Relaxed surfaces of IrSiTe (Pbca)

Miller indices refer to the conventional cell with roughly a = 6.2 Å, b = 6.2 Å, c = 11.6 Å. A slab's termination, or an adsorbate's site, needn't be the most stable one. Unless it was free, the lattice is the bulk crystal's, which may come from another functional.

A (001) slab (8 Ir, 8 Si and 8 Te atoms), relaxed in r2SCAN:
24
Lattice="6.2927 0 0 0 6.2831 0 0 0 24.2025" pbc="T T F"
Te 0.633 3.105 7.039
Te 2.513 6.247 7.039
Ir 3.198 2.304 8.037
Ir 6.241 5.446 8.037
Si 5.372 1.424 8.368
Si 4.067 4.566 8.368
Si 2.183 1.728 10.004
Si 0.964 4.87 10.004
Ir 0.073 0.772 10.437
Ir 3.074 3.913 10.437
Te 3.856 0.09 11.211
Te 5.583 3.232 11.211
Te 0.71 0.09 12.991
Te 2.437 3.232 12.991
Ir 3.219 0.772 13.765
Ir 6.22 3.913 13.765
Si 5.329 1.728 14.199
Si 4.11 4.87 14.199
Si 2.226 1.424 15.835
Si 0.92 4.566 15.835
Ir 0.052 2.304 16.166
Ir 3.094 5.446 16.166
Te 3.78 3.105 17.163
Te 5.659 6.247 17.163
